Relaxed structures from a DFT study of these cases:
- an O vacancy with added N near the interface of amorphous SiO2 on amorphous InGaZnO4
- an O vacancy near the interface of amorphous SiO2 on amorphous InGaZnO4

They can include metastable forms and reference structures, such as a clean host or a free molecule. Learned potentials proposed many of the starting structures, and made any amorphous part.

A periodic cell (Ga20In20NO149Si35Zn20, charge +3), relaxed in r2SCAN:
245
Lattice="11 0 0 0 11 0 0 0 26.3236" pbc="T T T"
O 6.798 4.597 -0.001
O 4.729 10.33 0.067
Si 9.348 10.2 0.155
O 7.678 10.148 0.259
O 6.695 1.947 0.5
Zn 0.377 5.864 0.541
O 1.596 7.496 0.519
O 9.921 0.659 0.635
Zn 8.744 2.226 0.659
O 4.585 3.744 0.659
O 1.966 10.377 0.717
Ga 6.22 0.215 0.801
O 2.075 2.475 0.791
In 5.316 5.837 0.895
O 9.445 6.148 0.921
O 10.016 9.118 1.171
O 6.386 7.749 1.262
In 0.875 0.898 1.592
In 8.528 7.698 1.776
Ga 1.031 8.762 1.858
Zn 2.843 3.809 2.101
O 0.949 4.766 2.096
O 8.988 3.317 2.214
Zn 5.156 8.945 2.493
O 6.022 10.731 2.558
O 4.325 5.561 2.692
O 3.048 8.767 2.702
Ga 10.646 3.655 2.884
O 0.104 7.572 3.037
O 0.777 10.274 3.112
O 0.423 2.03 3.248
O 5.854 2.841 3.242
Zn 7.773 2.584 3.486
O 3.29 0.708 3.635
O 8.172 8.52 3.607
Zn 3.688 7.176 3.694
Ga 5.48 4.565 3.794
Zn 0.787 5.923 3.754
O 7.023 5.583 3.906
Zn 7.574 10.292 3.859
Ga 2.457 10.081 3.965
O 8.552 0.915 4.127
In 5.241 1.082 4.147
O 2.808 3.623 4.066
O 5.239 8.221 4.348
O 10.431 4.553 4.522
In 10.643 0.661 4.678
In 10.017 8.209 4.713
O 2.357 6.347 4.778
Zn 6.893 7.367 4.909
Ga 2.631 2.05 4.97
In 8.448 4.925 5.323
O 6.351 10.816 5.37
O 7.347 3.091 5.532
O 4.848 4.692 5.548
O 1.578 0.7 5.611
O 2.598 9.146 5.556
Ga 3.004 4.87 5.697
O 9.976 9.977 5.708
O 8.637 6.962 5.783
O 4.277 1.985 5.998
Zn 5.106 9.304 6.042
O 0.232 7.167 6.107
O 10.062 1.869 6.303
In 7.975 1.129 6.364
Zn 10.84 3.652 6.403
Ga 2.023 7.55 6.4
Ga 5.753 3.374 6.557
O 1.882 3.612 6.553
O 6.16 7.889 7.042
O 9.395 4.793 7.234
O 3.187 6.24 7.209
In 2.051 10.487 7.271
Ga 9.984 6.633 7.411
O 6.134 1.801 7.617
Zn 9.898 9.815 7.643
O 4.213 10.167 7.565
Ga 4.519 0.974 7.838
O 6.341 4.704 7.768
Zn 5.13 6.369 7.929
O 7.92 10.563 7.88
O 1.767 8.543 8.095
Ga 7.431 8.713 8.096
Zn 10.311 1.525 8.342
Ga 2.063 3.066 8.329
O 9.19 8.099 8.268
O 2.768 1.358 8.441
O 8.489 2.166 8.379
O 0.304 10.864 8.422
Ga 7.784 3.918 8.685
O 0.344 6.064 8.659
O 0.287 3.148 8.807
Ga 7.032 1.15 9.272
In 2.222 6.84 9.282
Ga 10.607 4.685 9.599
O 4.316 7.399 9.626
O 5.156 0.523 9.695
O 8.806 4.964 9.833
O 6.84 8.809 9.84
In 4.781 9.445 9.831
O 3.384 5.133 9.885
O 6.806 2.994 10.042
N 2.814 3.869 9.956
Zn 0.982 9.572 9.98
O 3.917 3.007 10.332
O 7.779 0.457 10.819
O 6.273 5.756 10.836
O 2.863 10.084 10.755
In 3.28 1.082 10.904
O 10.425 10.246 10.927
Zn 5.42 3.991 11.049
O 1.445 7.904 11.009
In 8.456 9.46 11.052
O 0.233 4.995 11.318
O 9.853 2.427 11.403
Ga 8.022 5.74 11.353
Ga 4.877 6.791 11.369
Zn 1.681 3.739 11.584
O 8.969 7.269 11.735
Ga 10.696 0.855 11.814
O 1.396 1.723 11.833
In 7.847 2.33 11.762
O 4.82 8.566 12.021
In 0.197 6.916 12.366
O 5.883 2.61 12.524
O 8.047 4.368 12.641
Zn 10.119 3.963 12.665
O 4.361 5.656 12.731
In 2.722 8.911 12.754
O 3.656 1.227 13.029
O 7.705 9.454 13.029
O 9.982 0.145 13.436
O 2.336 4.131 13.363
O 2.148 6.882 13.41
O 5.989 0.131 13.509
Ga 5.812 9.199 13.531
Si 5.155 1.522 13.572
O 10.277 5.617 13.749
Zn 8.6 7.845 13.669
O 10.485 8.456 13.667
O 1.414 10.268 13.683
Si 3.076 5.558 13.752
Zn 7.954 0.124 14.012
In 1.936 2.069 14.02
O 10.87 2.755 14.087
Si 10.892 9.95 14.13
O 8.239 2.074 14.206
O 6.544 7.616 14.275
In 6.744 3.703 14.407
O 4.113 9.257 14.486
O 5.27 2.334 14.931
Si 9.596 2.557 15.048
O 3.463 5.535 15.332
Si 9.76 5.522 15.261
O 8.592 6.673 15.42
O 9.068 4.051 15.521
O 6.34 5.256 15.544
Si 6.917 6.724 15.575
O 10.429 10.066 15.701
O 2.105 2.13 15.995
Si 4.075 9.765 16.052
O 10.983 5.734 16.238
O 5.457 10.608 16.209
O 9.888 1.589 16.285
O 2.777 10.641 16.408
O 7.963 10.872 16.382
Si 9.584 0.038 16.674
Si 3.603 5.097 16.899
O 6.555 7.475 16.943
Si 2.477 1.077 17.14
O 4.456 3.75 17.052
O 4.164 8.572 17.121
Si 6.552 0.212 17.217
O 6.348 1.802 17.438
O 2.11 4.92 17.535
Si 0.619 5.513 17.693
O 4.404 6.157 17.839
Si 5.194 7.551 17.834
O 3.801 1.447 18.018
Si 4.984 2.551 17.969
O 1.26 0.962 18.199
O 9.93 10.775 18.211
O 0.649 6.993 18.341
O 10.632 4.554 18.555
O 6.525 10.495 18.662
Si 10.93 0.744 19.071
O 10.06 2.09 19.324
O 5.723 8.074 19.286
O 5.369 3.123 19.444
O 2.659 8.092 19.667
Si 10.336 3.594 19.822
Si 1.206 7.386 19.788
Si 5.895 9.602 19.855
O 4.382 9.995 20.305
O 3.108 4.013 20.402
O 0.308 0.068 20.474
O 0.217 8.424 20.536
Si 4.686 3.887 20.677
O 1.353 6.034 20.656
O 0.643 3.505 20.755
O 9.112 4.171 20.758
O 5.222 5.41 20.886
Si 3.379 8.875 20.893
Si 1.782 4.558 21.118
O 6.761 9.785 21.206
Si 0.655 9.765 21.345
O 2.229 9.65 21.724
O 4.101 7.74 21.82
O 4.921 3.08 22.065
Si 5.023 6.447 22.106
Si 8.805 4.034 22.338
O 6.507 6.972 22.457
O 7.49 3.156 22.618
O 1.966 4.635 22.716
O 10.87 9.856 22.737
Si 6.781 10.434 22.707
O 6.087 0.892 22.8
Si 6.071 2.48 23.017
O 8.911 8.111 23.001
O 8.358 10.691 23.026
O 10.125 3.438 23.055
O 8.556 5.472 23.169
Si 7.841 6.961 23.316
O 4.384 5.61 23.381
Si 9.46 9.592 23.42
O 6.124 9.456 23.802
Si 2.928 5.083 23.905
O 5.721 2.841 24.578
Si 10.548 3.442 24.614
O 2.292 6.383 24.668
O 0.729 2.369 24.885
O 2.962 3.767 24.886
O 7.494 7.008 24.927
O 2.861 9.113 25.038
O 9.74 9.712 25.008
O 2.981 0.97 25.181
O 10.848 4.942 25.197
O 9.116 3.143 25.374
Si 2.249 2.427 25.48
In 8.646 5.259 25.588
Si 2.734 7.593 25.64
In 6.061 8.544 25.571
Si 3.126 10.496 25.884
Si 5.873 3.231 26.138
O 4.296 7.272 26.076

A periodic cell (Ga20In20NO149Si35Zn20, charge +3), relaxed in r2SCAN:
245
Lattice="11 0 0 0 11 0 0 0 26.3236" pbc="T T T"
O 6.756 4.616 0.019
O 7.571 10.196 0.141
O 4.686 10.327 0.066
Si 9.246 10.175 0.151
O 6.639 1.969 0.511
O 9.855 0.635 0.612
Zn 8.698 2.213 0.649
Zn 0.368 5.856 0.566
O 1.644 7.457 0.554
O 4.535 3.764 0.678
O 1.959 10.323 0.735
Ga 6.157 0.235 0.8
O 2.039 2.404 0.779
In 5.291 5.858 0.934
O 9.437 6.094 0.975
O 9.811 9.124 1.228
O 6.369 7.762 1.28
In 0.804 0.833 1.565
In 8.481 7.641 1.805
Ga 1.266 8.712 1.956
Zn 2.852 3.72 2.076
O 0.967 4.723 2.097
O 8.989 3.286 2.21
Zn 5.19 8.946 2.541
O 6.048 10.728 2.56
O 4.367 5.585 2.755
O 3.072 8.77 2.785
Ga 10.647 3.626 2.878
O 0.205 7.554 3.047
O 0.804 10.244 3.128
O 0.426 1.994 3.233
O 5.866 2.834 3.257
Zn 7.785 2.572 3.5
O 3.347 0.702 3.628
Zn 0.848 5.875 3.743
O 8.177 8.456 3.66
Ga 5.497 4.548 3.839
Zn 3.729 7.173 3.784
Zn 7.611 10.251 3.854
O 2.856 3.585 4.044
O 7.036 5.575 3.957
O 8.565 0.892 4.12
Ga 2.455 10.135 4.074
In 5.284 1.075 4.185
O 5.272 8.22 4.384
O 10.436 4.54 4.514
In 10.651 0.609 4.652
In 10.058 8.154 4.7
O 2.385 6.306 4.836
Ga 2.651 2.015 4.961
Zn 6.926 7.355 4.957
In 8.444 4.893 5.369
O 6.387 10.774 5.366
O 1.636 0.571 5.541
O 7.361 3.058 5.545
O 4.866 4.644 5.605
O 2.687 9.091 5.605
Ga 3.024 4.798 5.702
O 9.95 9.935 5.678
O 8.691 6.922 5.831
O 4.262 1.934 6.034
Zn 5.119 9.32 6.073
O 0.265 7.191 6.16
O 10.121 1.819 6.283
Zn 10.863 3.61 6.346
In 8.009 1.09 6.351
O 1.87 3.526 6.481
Ga 2.067 7.501 6.453
Ga 5.778 3.362 6.663
O 6.165 7.864 7.049
O 9.458 4.738 7.259
O 3.203 6.148 7.287
In 2.086 10.433 7.299
Ga 10.002 6.612 7.431
O 6.205 1.717 7.567
Zn 9.878 9.759 7.609
O 4.267 10.185 7.632
O 6.537 4.758 7.692
Ga 4.488 1.062 7.88
Zn 5.189 6.301 7.862
O 7.94 10.521 7.886
O 1.872 8.491 8.143
Ga 7.426 8.687 8.117
Zn 10.404 1.493 8.314
Ga 2.17 3.046 8.27
O 9.182 8.056 8.318
O 8.575 2.13 8.361
O 0.295 10.771 8.384
O 2.65 1.228 8.484
O 4.1 3.305 8.54
Ga 7.941 3.916 8.619
O 0.392 6.03 8.666
O 0.402 3.103 8.825
Ga 7.07 1.151 9.226
In 2.25 6.753 9.315
Ga 10.693 4.628 9.608
O 5.144 0.601 9.714
O 4.287 7.221 9.698
O 8.895 4.952 9.838
O 6.781 8.818 9.843
In 4.724 9.45 9.791
O 6.877 3.017 9.958
N 3.882 3.415 9.955
O 2.673 4.245 9.965
Zn 1.004 9.559 9.967
O 7.792 0.47 10.79
In 3.285 1.198 10.781
O 2.873 10.135 10.756
Zn 5.492 4.01 10.919
O 6.342 5.787 10.861
O 10.447 10.257 10.915
O 1.479 7.896 10.999
In 8.459 9.478 11.025
O 0.274 5.01 11.33
Ga 8.101 5.748 11.332
O 9.879 2.455 11.374
Ga 4.985 6.842 11.441
Zn 1.731 3.782 11.627
In 7.873 2.357 11.709
O 8.998 7.305 11.726
Ga 10.719 0.88 11.77
O 1.416 1.786 11.787
O 4.842 8.614 12.006
O 5.893 2.658 12.422
In 0.222 6.943 12.37
O 8.092 4.378 12.623
Zn 10.154 3.976 12.664
O 4.335 5.657 12.681
In 2.732 8.969 12.728
O 3.669 1.303 12.928
O 7.72 9.489 13.015
O 9.994 0.189 13.4
O 2.352 4.153 13.404
O 2.168 6.924 13.415
O 5.998 0.187 13.46
Si 5.166 1.583 13.484
Ga 5.821 9.263 13.518
O 10.517 8.505 13.648
O 10.3 5.646 13.743
Zn 8.626 7.892 13.658
O 1.427 10.347 13.671
Si 3.084 5.592 13.754
Zn 7.967 0.169 13.971
In 1.949 2.046 13.997
O 10.886 2.772 14.084
Si 10.903 10.005 14.109
O 8.249 2.103 14.186
O 6.527 7.66 14.251
In 6.77 3.744 14.361
O 4.113 9.312 14.458
O 5.273 2.397 14.843
Si 9.602 2.585 15.035
Si 9.761 5.555 15.247
O 3.49 5.593 15.328
O 8.59 6.71 15.376
O 9.068 4.082 15.496
O 6.344 5.291 15.499
Si 6.912 6.761 15.543
O 10.422 10.114 15.674
O 2.104 2.128 15.972
Si 4.077 9.79 16.036
O 10.962 5.768 16.249
O 5.455 10.639 16.185
O 9.876 1.624 16.282
O 2.773 10.649 16.41
O 7.957 10.899 16.384
Si 9.578 0.069 16.666
Si 3.606 5.13 16.89
O 6.564 7.492 16.925
O 4.449 3.774 17.029
Si 2.471 1.091 17.132
O 4.175 8.584 17.088
Si 6.542 0.242 17.206
O 6.336 1.835 17.408
O 2.108 4.952 17.512
Si 0.612 5.527 17.696
O 4.414 6.177 17.838
Si 5.204 7.573 17.819
O 3.796 1.471 18.003
Si 4.975 2.579 17.953
O 1.256 0.986 18.194
O 9.936 10.787 18.195
O 0.633 6.999 18.359
O 10.637 4.551 18.551
O 6.487 10.536 18.657
Si 10.93 0.751 19.068
O 10.05 2.091 19.324
O 5.727 8.104 19.268
O 5.357 3.145 19.43
O 2.643 8.092 19.682
Si 10.326 3.595 19.822
Si 1.189 7.388 19.808
Si 5.878 9.629 19.852
O 4.362 9.994 20.317
O 3.095 4.023 20.399
O 0.31 0.065 20.465
O 0.2 8.424 20.557
Si 4.674 3.894 20.675
O 1.334 6.033 20.672
O 0.631 3.5 20.754
O 9.101 4.173 20.756
O 5.213 5.413 20.893
Si 3.363 8.872 20.911
Si 1.767 4.555 21.122
O 6.749 9.823 21.198
Si 0.639 9.77 21.358
O 2.212 9.646 21.742
O 4.086 7.733 21.832
O 4.904 3.073 22.055
Si 5.005 6.439 22.123
Si 8.785 4.039 22.338
O 6.485 6.961 22.487
O 7.465 3.166 22.616
O 1.946 4.616 22.721
O 10.841 9.876 22.742
Si 6.755 10.438 22.715
O 6.068 0.9 22.834
Si 6.048 2.491 23.027
O 8.893 8.111 22.985
O 10.102 3.438 23.057
O 8.329 10.686 23.056
O 8.544 5.473 23.171
Si 7.833 6.96 23.326
O 4.36 5.585 23.384
Si 9.438 9.587 23.432
O 6.075 9.439 23.775
Si 2.911 5.045 23.914
O 5.688 2.876 24.583
Si 10.509 3.44 24.62
O 2.282 6.339 24.692
O 0.676 2.349 24.886
O 2.931 3.716 24.879
O 7.506 7.019 24.943
O 2.833 9.078 25.03
O 9.711 9.669 25.024
O 2.912 0.92 25.155
O 10.822 4.931 25.217
O 9.07 3.147 25.371
Si 2.199 2.383 25.467
In 8.623 5.259 25.617
Si 2.744 7.56 25.639
In 6.071 8.571 25.573
Si 3.092 10.461 25.875
Si 5.828 3.255 26.149
O 4.311 7.267 26.057

A periodic cell (Ga20In20NO149Si35Zn20, charge +3), relaxed in r2SCAN:
245
Lattice="11 0 0 0 11 0 0 0 26.3236" pbc="T T T"
O 6.74 4.623 0.013
O 4.662 10.341 0.046
O 7.528 10.218 0.072
Si 9.199 10.175 0.133
O 6.618 1.982 0.506
Zn 0.361 5.872 0.522
O 1.639 7.472 0.534
O 9.818 0.643 0.555
Zn 8.675 2.228 0.625
O 4.511 3.776 0.667
O 1.94 10.325 0.698
Ga 6.133 0.245 0.766
O 2.02 2.397 0.75
In 5.274 5.875 0.898
O 9.433 6.109 0.948
O 6.367 7.77 1.264
O 9.724 9.165 1.259
In 0.762 0.825 1.511
In 8.471 7.627 1.823
Ga 1.289 8.719 1.946
O 0.959 4.733 2.046
Zn 2.827 3.707 2.051
O 8.98 3.313 2.177
Zn 5.205 8.95 2.522
O 6.08 10.726 2.529
O 4.391 5.619 2.731
Ga 10.649 3.635 2.833
O 3.091 8.8 2.759
O 0.192 7.571 3.016
O 0.801 10.255 3.083
O 0.39 1.992 3.167
O 5.897 2.864 3.223
Zn 7.805 2.578 3.475
O 3.378 0.736 3.574
Zn 0.843 5.883 3.69
O 8.179 8.456 3.678
Ga 5.526 4.581 3.791
Zn 3.735 7.196 3.757
Zn 7.64 10.257 3.845
O 7.084 5.576 3.937
O 2.8 3.623 4.025
Ga 2.452 10.192 4.024
O 8.575 0.906 4.122
In 5.324 1.076 4.116
O 5.288 8.219 4.367
O 10.47 4.523 4.492
In 10.659 0.652 4.64
In 10.075 8.174 4.695
O 2.367 6.336 4.765
Ga 2.712 2.047 4.94
Zn 6.943 7.339 4.963
In 8.499 4.88 5.336
O 1.65 0.615 5.449
O 6.407 10.791 5.354
O 7.382 3.049 5.54
O 4.875 4.687 5.544
O 2.627 9.135 5.552
Ga 3.028 4.86 5.67
O 10.005 9.959 5.679
O 8.715 6.909 5.82
O 4.372 1.985 5.911
Zn 5.172 9.293 6.039
O 0.268 7.175 6.133
O 10.138 1.849 6.301
In 8.02 1.097 6.364
Zn 10.929 3.632 6.356
Ga 2.056 7.546 6.394
Ga 5.768 3.324 6.535
O 1.944 3.596 6.551
O 6.215 7.832 7.029
O 9.451 4.724 7.247
O 3.242 6.273 7.17
In 2.04 10.45 7.224
Ga 10.001 6.61 7.413
O 6.141 1.735 7.619
Zn 9.899 9.791 7.615
O 4.287 10.055 7.599
O 6.387 4.664 7.741
Zn 5.163 6.313 7.844
Ga 4.541 0.881 7.859
O 7.932 10.529 7.878
O 2.75 1.264 8.078
O 1.811 8.526 8.12
Ga 7.451 8.68 8.105
Zn 10.392 1.544 8.341
O 9.209 8.08 8.29
O 8.53 2.134 8.381
Ga 2.227 3.044 8.353
O 0.305 10.826 8.397
Ga 7.855 3.899 8.65
O 0.335 6.053 8.672
O 0.467 3.082 8.925
Ga 7.029 1.133 9.254
O 2.978 4.696 9.276
In 2.231 6.78 9.264
Ga 10.707 4.627 9.618
O 5.114 0.476 9.725
O 4.29 7.244 9.711
O 6.824 8.781 9.836
In 4.745 9.368 9.786
O 3.505 2.693 9.874
O 8.884 4.883 9.861
Zn 0.972 9.514 9.95
O 6.778 3.005 9.992
N 3.434 4.006 10.463
O 7.766 0.461 10.803
O 2.846 10.023 10.775
O 6.322 5.767 10.885
O 10.449 10.248 10.927
Zn 5.391 4.004 10.956
O 1.456 7.841 10.996
In 8.465 9.471 11.021
In 3.284 0.986 11.05
O 0.362 4.943 11.333
Ga 8.081 5.715 11.342
O 9.851 2.407 11.406
Ga 4.972 6.827 11.466
In 7.832 2.349 11.724
Zn 1.89 3.824 11.695
O 8.999 7.259 11.729
Ga 10.731 0.86 11.822
O 1.423 1.765 11.909
O 4.848 8.602 12.034
O 5.83 2.62 12.436
In 0.202 6.902 12.368
Zn 10.187 3.925 12.645
O 8.074 4.346 12.636
O 4.338 5.727 12.791
In 2.726 8.881 12.779
O 7.713 9.472 12.994
O 3.665 1.25 13.111
O 10.007 0.147 13.437
O 6.014 0.175 13.512
O 2.356 4.173 13.537
O 2.123 6.91 13.477
Ga 5.826 9.25 13.545
Si 5.189 1.573 13.573
O 10.28 5.592 13.731
Zn 8.602 7.867 13.655
O 10.488 8.453 13.668
O 1.426 10.253 13.695
Si 3.085 5.618 13.85
Zn 7.99 0.139 13.973
In 1.926 2.094 14.091
O 10.876 2.762 14.117
Si 10.902 9.944 14.137
O 8.251 2.078 14.195
O 6.571 7.684 14.316
In 6.809 3.761 14.391
O 4.122 9.276 14.492
O 5.341 2.41 14.909
Si 9.59 2.558 15.056
Si 9.771 5.52 15.248
O 3.495 5.651 15.418
O 8.613 6.68 15.409
O 9.054 4.057 15.517
O 6.34 5.3 15.526
Si 6.941 6.756 15.595
O 10.422 10.067 15.703
O 2.088 2.111 16.059
Si 4.085 9.765 16.066
O 0 5.717 16.222
O 5.449 10.639 16.204
O 9.879 1.59 16.294
O 2.779 10.62 16.449
O 7.957 10.875 16.398
Si 9.577 0.036 16.683
Si 3.614 5.135 16.961
O 6.599 7.468 16.988
O 4.435 3.762 17.066
O 4.209 8.56 17.118
Si 6.546 0.231 17.22
Si 2.478 1.052 17.191
O 6.346 1.824 17.436
O 2.113 4.96 17.576
Si 0.607 5.526 17.698
O 4.44 6.16 17.915
Si 5.231 7.555 17.868
O 3.814 1.442 18.039
Si 4.981 2.562 17.978
O 9.932 10.767 18.215
O 1.274 0.929 18.262
O 0.604 7.011 18.339
O 10.612 4.558 18.541
O 6.493 10.518 18.665
Si 10.915 0.736 19.094
O 10.047 2.09 19.308
O 5.74 8.095 19.317
O 5.365 3.13 19.453
O 2.624 8.117 19.659
Si 10.308 3.597 19.807
Si 1.176 7.4 19.784
Si 5.884 9.629 19.873
O 4.366 9.994 20.328
O 3.083 4.004 20.389
O 0.25 0.069 20.512
O 1.341 6.038 20.633
O 0.188 8.424 20.552
O 0.612 3.513 20.742
Si 4.659 3.883 20.681
O 9.075 4.166 20.735
O 5.192 5.404 20.894
Si 3.348 8.878 20.9
Si 1.758 4.56 21.1
O 6.764 9.844 21.206
Si 0.62 9.762 21.371
O 2.198 9.656 21.731
O 4.05 7.724 21.819
O 4.873 3.066 22.066
Si 4.983 6.44 22.112
Si 8.761 4.039 22.317
O 6.462 6.97 22.464
O 7.439 3.173 22.601
O 1.932 4.635 22.699
Si 6.754 10.446 22.726
O 6.066 0.905 22.848
O 10.841 9.841 22.768
Si 6.03 2.495 23.028
O 10.079 3.438 23.032
O 8.87 8.106 22.963
O 8.521 5.474 23.146
O 8.327 10.682 23.088
Si 7.808 6.957 23.303
O 4.348 5.59 23.382
Si 9.427 9.564 23.442
O 6.05 9.437 23.757
Si 2.894 5.053 23.898
O 5.67 2.885 24.582
Si 10.489 3.448 24.594
O 2.266 6.345 24.681
O 0.653 2.357 24.861
O 2.911 3.721 24.859
O 7.481 7.014 24.92
O 2.821 9.086 24.995
O 9.695 9.609 25.037
O 2.891 0.926 25.117
O 10.804 4.942 25.184
O 9.049 3.163 25.349
Si 2.179 2.385 25.439
In 8.606 5.27 25.6
Si 2.734 7.574 25.614
In 6.067 8.581 25.557
Si 3.074 10.47 25.842
O 4.302 7.286 26.032
Si 5.808 3.266 26.145

A periodic cell (Ga20In20NO149Si35Zn20, charge +2, net moment 1 μB), relaxed in r2SCAN:
245
Lattice="11 0 0 0 11 0 0 0 26.3236" pbc="T T T"
Si 9.323 10.1 0.105
O 4.732 10.281 0.106
O 7.629 9.981 0.199
O 6.726 1.896 0.423
O 9.787 0.562 0.459
Zn 0.466 5.795 0.532
O 1.561 7.482 0.52
Zn 8.84 2.148 0.561
O 4.653 3.757 0.583
Ga 6.273 0.161 0.734
O 2.161 2.513 0.732
O 2.075 10.414 0.836
In 5.407 5.805 0.899
O 9.562 6.031 0.967
O 6.632 7.484 1.146
O 10.017 9.058 1.173
In 8.633 7.582 1.843
Ga 0.92 8.759 1.865
Zn 3.014 3.881 1.955
O 9.055 3.254 2.13
In 1.899 1.024 2.192
O 1.078 4.753 2.167
O 6.037 10.809 2.507
O 4.284 5.434 2.66
Zn 4.607 9.404 2.666
Ga 10.689 3.641 2.811
O 2.714 8.484 2.833
O 10.971 7.53 3.084
O 5.971 2.86 3.154
O 0.718 10.259 3.189
O 0.474 2.062 3.333
Zn 7.833 2.518 3.375
O 3.504 10.956 3.354
O 3.163 2.546 3.454
O 8.14 8.548 3.625
Zn 3.668 7.008 3.71
Ga 5.523 4.527 3.762
Zn 0.811 5.942 3.808
Zn 7.433 10.313 3.809
O 6.985 5.647 3.876
In 5.033 1.227 4.032
Ga 2.258 9.848 4.146
O 8.531 0.885 4.159
O 5.114 8.259 4.271
O 10.318 4.608 4.418
In 10.619 0.628 4.6
Zn 6.832 7.44 4.766
In 9.937 8.227 4.754
O 2.381 6.206 4.938
Ga 2.515 2.208 5.155
In 8.349 4.926 5.324
O 6.221 10.911 5.297
O 4.753 4.628 5.436
O 1.7 0.566 5.461
O 7.247 3.143 5.552
O 2.638 9.075 5.738
O 8.577 6.951 5.828
O 10.068 9.981 5.765
O 4.203 1.852 5.98
Zn 5.064 9.375 5.965
O 1.78 3.602 6.136
O 0.174 7.163 6.139
O 10.107 1.907 6.226
Zn 10.829 3.71 6.157
Ga 3.091 4.956 6.238
In 7.93 1.216 6.277
Ga 1.933 7.535 6.433
Ga 5.587 3.465 6.704
O 6.18 7.993 6.957
O 9.423 4.766 7.233
In 2.074 10.537 7.302
O 3.099 6.45 7.414
Ga 9.868 6.663 7.397
O 6.165 1.844 7.6
O 6.548 4.863 7.635
O 4.256 10.129 7.646
Zn 9.929 9.936 7.688
Ga 4.578 0.949 7.763
O 3.925 3.986 7.77
Zn 5.313 6.403 7.769
O 7.903 10.675 7.854
Ga 7.432 8.827 8.023
Zn 10.507 1.764 8.2
O 9.169 8.195 8.248
O 1.605 8.663 8.227
O 0.338 0.032 8.404
O 8.617 2.224 8.362
O 2.852 1.318 8.5
Ga 2.551 3.147 8.612
Ga 7.94 3.982 8.552
O 0.199 6.131 8.706
O 0.708 3.265 8.877
Ga 7.135 1.191 9.204
In 1.94 6.947 9.35
O 4.586 7.382 9.411
Ga 10.706 4.638 9.637
O 5.194 0.629 9.721
O 6.869 8.897 9.792
O 6.831 3.074 9.907
O 8.893 4.933 9.867
In 4.868 9.531 9.871
Zn 0.973 9.685 9.954
N 3.813 6.656 10.267
O 3.354 3.293 10.418
Zn 5.249 3.843 10.652
O 7.804 0.532 10.817
In 3.284 1.135 10.822
O 2.96 10.074 10.763
O 10.388 10.312 10.844
O 6.203 5.667 10.939
In 8.456 9.501 11.046
O 1.355 8.062 11.13
O 9.838 2.53 11.324
O 0.471 4.988 11.305
Ga 8.003 5.729 11.311
Ga 10.634 0.922 11.73
In 7.81 2.433 11.722
Zn 1.896 3.721 11.65
O 8.941 7.262 11.73
O 1.361 1.701 11.806
Ga 4.955 6.632 11.86
O 4.885 8.49 12.069
O 5.756 2.583 12.317
In 0.255 6.893 12.42
Zn 10.208 3.952 12.639
O 8.004 4.411 12.647
In 2.737 8.96 12.727
O 3.615 1.162 12.952
O 7.703 9.465 13.035
O 4.595 5.417 13.192
O 9.968 0.138 13.345
O 2.332 6.778 13.301
O 5.958 0.147 13.488
Si 5.109 1.532 13.464
O 2.357 4.058 13.497
Zn 8.615 7.849 13.649
Ga 5.827 9.22 13.573
O 10.314 5.585 13.725
O 10.517 8.461 13.655
O 1.415 10.32 13.703
Zn 7.939 0.192 13.932
Si 3.097 5.453 13.93
In 1.851 1.884 13.992
O 8.172 2.115 14.091
O 10.819 2.698 14.051
In 6.359 3.982 14.081
Si 10.875 9.978 14.091
O 6.547 7.601 14.302
O 4.095 9.234 14.475
O 5.183 2.434 14.769
Si 9.495 2.569 14.982
Si 9.791 5.501 15.251
O 8.644 6.688 15.393
O 9.102 4.062 15.514
O 3.341 5.59 15.514
O 6.419 5.239 15.607
Si 6.97 6.715 15.608
O 10.391 10.094 15.648
O 2.088 2.011 15.957
Si 4.062 9.695 16.06
O 9.779 1.591 16.224
O 0.041 5.726 16.205
O 5.427 10.562 16.2
O 2.754 10.534 16.449
O 7.92 10.824 16.371
Si 9.533 0.043 16.638
Si 3.566 5.082 17.043
O 6.61 7.447 16.986
Si 2.461 0.997 17.134
O 4.393 3.714 17.057
O 4.194 8.468 17.081
Si 6.524 0.179 17.206
O 6.306 1.771 17.378
O 2.084 4.915 17.691
Si 0.582 5.514 17.707
O 4.452 6.105 17.94
Si 5.235 7.505 17.864
O 3.787 1.393 17.993
Si 4.959 2.51 17.951
O 1.253 0.902 18.197
O 9.909 10.759 18.164
O 0.579 7.005 18.332
O 10.564 4.547 18.511
O 6.495 10.491 18.666
Si 10.912 0.699 19.052
O 10.07 2.061 19.277
O 5.738 8.068 19.3
O 5.359 3.077 19.417
O 2.62 8.107 19.627
Si 10.327 3.567 19.779
Si 1.179 7.38 19.772
Si 5.885 9.597 19.875
O 4.362 9.975 20.295
O 3.118 3.965 20.421
O 0.267 0.019 20.457
O 1.373 6.011 20.594
O 0.191 8.388 20.555
O 0.65 3.502 20.688
Si 4.701 3.842 20.67
O 9.098 4.104 20.706
O 5.234 5.366 20.854
Si 3.355 8.85 20.874
Si 1.786 4.544 21.101
O 6.742 9.77 21.224
Si 0.629 9.735 21.357
O 2.209 9.623 21.713
O 4.082 7.692 21.762
O 4.966 3.015 22.03
Si 5.022 6.411 22.073
Si 8.824 3.958 22.294
O 6.502 6.939 22.41
O 7.539 3.033 22.561
O 1.944 4.671 22.697
O 10.848 9.836 22.746
O 6.072 0.822 22.845
Si 6.76 10.36 22.757
O 8.917 8.039 22.851
Si 6.106 2.418 22.999
O 10.172 3.407 22.994
O 8.559 5.402 23.054
O 8.338 10.605 23.08
Si 7.867 6.883 23.227
O 4.383 5.572 23.337
Si 9.442 9.481 23.41
O 6.092 9.366 23.824
Si 2.937 5.047 23.897
O 5.761 2.851 24.529
Si 10.583 3.422 24.563
O 2.359 6.331 24.724
O 0.75 2.337 24.82
O 2.989 3.691 24.805
O 7.581 6.932 24.837
O 9.686 9.435 25
O 2.823 9.083 25.082
O 2.993 0.91 25.159
O 10.916 4.913 25.158
O 9.139 3.159 25.302
Si 2.255 2.365 25.433
In 8.712 5.255 25.605
In 6.188 8.457 25.622
Si 2.754 7.565 25.698
Si 3.138 10.46 25.916
Si 5.948 3.207 26.091
O 4.31 7.281 26.172
O 6.882 4.546 26.3
